Relaxed crystal structures

Bi2S6O21 (P-1), relaxed in r2SCANh:
{"group": "P-1", "cell": {"a": 6.616, "b": 10.236, "c": 11.616, "alpha": 90.79, "beta": 96.42, "gamma": 94.64}, "sites": [["Bi", "2i", 0.0835, 0.0933, 0.2629], ["Bi", "2i", 0.3311, 0.4135, 0.7195], ["S", "2i", 0.0817, 0.812, 0.4517], ["S", "2i", 0.143, 0.4455, 0.2378], ["S", "2i", 0.1731, 0.1669, 0.9309], ["S", "2i", 0.1991, 0.6683, 0.9062], ["S", "2i", 0.4261, 0.0705, 0.7741], ["S", "2i", 0.4569, 0.7021, 0.5396], ["O", "2i", 0.0008, 0.9127, 0.1275], ["O", "2i", 0.0029, 0.5069, 0.691], ["O", "2i", 0.0254, 0.4214, 0.1113], ["O", "2i", 0.0334, 0.8053, 0.5697], ["O", "2i", 0.0748, 0.2478, 0.6329], ["O", "2i", 0.1596, 0.9409, 0.4192], ["O", "2i", 0.1734, 0.7759, 0.8263], ["O", "2i", 0.1862, 0.168, 0.0543], ["O", "2i", 0.2041, 0.2955, 0.8823], ["O", "2i", 0.2141, 0.3212, 0.2746], ["O", "2i", 0.2228, 0.7025, 0.0253], ["O", "2i", 0.2424, 0.0086, 0.709], ["O", "2i", 0.2609, 0.718, 0.4426], ["O", "2i", 0.3086, 0.5414, 0.2214], ["O", "2i", 0.3414, 0.5792, 0.8703], ["O", "2i", 0.3708, 0.0899, 0.9056], ["O", "2i", 0.3716, 0.6248, 0.6284], ["O", "2i", 0.4092, 0.0118, 0.2091], ["O", "2i", 0.4206, 0.3724, 0.5291], ["O", "2i", 0.4579, 0.1694, 0.4248], ["O", "2i", 0.4822, 0.1999, 0.7342]]}

Bi2SiO5 (Cmc21), relaxed in r2SCANh:
{"group": "Cmc2_1", "cell": {"a": 15.217, "b": 5.472, "c": 5.33}, "sites": [["Bi", "8b", 0.1655, 0.2178, 0], ["Si", "4a", 0, 0.3222, 0.4358], ["O", "4a", 0, 0.4798, 0.6995], ["O", "8b", 0.0907, 0.1734, 0.4162], ["O", "8b", 0.252, 0.4841, 0.2227]]}

Ag4Bi2O5 (Pnna), relaxed in r2SCANh:
{"group": "Pnna", "cell": {"a": 14.232, "b": 5.851, "c": 8.758}, "sites": [["Ag", "4c", 0.25, 0, 0.0631], ["Ag", "4d", 0.7481, 0.25, 0.25], ["Ag", "8e", 0.0774, 0.51, 0.6429], ["Bi", "8e", 0.1118, 0.5053, 0.0818], ["O", "4c", 0.25, 0, 0.5652], ["O", "8e", 0.0439, 0.0528, 0.6266], ["O", "8e", 0.1153, 0.6385, 0.4217]]}

KBa4Bi3O (I4/mcm), relaxed in r2SCANh:
{"group": "I4/mcm", "cell": {"a": 9.045, "c": 16.845}, "sites": [["K", "4c", 0, 0, 0], ["Ba", "16l", 0.1548, 0.6548, 0.1555], ["Bi", "4a", 0, 0, 0.25], ["Bi", "8h", 0.3802, 0.8802, 0], ["O", "4b", 0, 0.5, 0.25]]}

CdAlBiTe (R3m), relaxed in r2SCANh:
{"group": "R3m", "cell": {"a": 4.532, "c": 22.447}, "sites": [["Cd", "3a", 0, 0, 0], ["Al", "3a", 0, 0, 0.4988], ["Bi", "3a", 0, 0, 0.1272], ["Te", "3a", 0, 0, 0.6172]]}

CdAlBiTe (Pca21), relaxed in r2SCANh:
{"group": "Pca2_1", "cell": {"a": 7.856, "b": 9.091, "c": 7.453}, "sites": [["Al", "4a", 0.0793, 0.1188, 0], ["Cd", "4a", 0.0844, 0.6424, 0.0202], ["Bi", "4a", 0.0963, 0.1164, 0.3679], ["Te", "4a", 0.0691, 0.63, 0.4034]]}

CdAlBiTe (Pmn21), relaxed in r2SCANh:
{"group": "Pmn2_1", "cell": {"a": 4.524, "b": 9.096, "c": 6.467}, "sites": [["Al", "2a", 0, 0.1198, 0], ["Cd", "2a", 0, 0.642, 0.0211], ["Bi", "2a", 0, 0.8832, 0.7397], ["Te", "2a", 0, 0.3713, 0.7896]]}
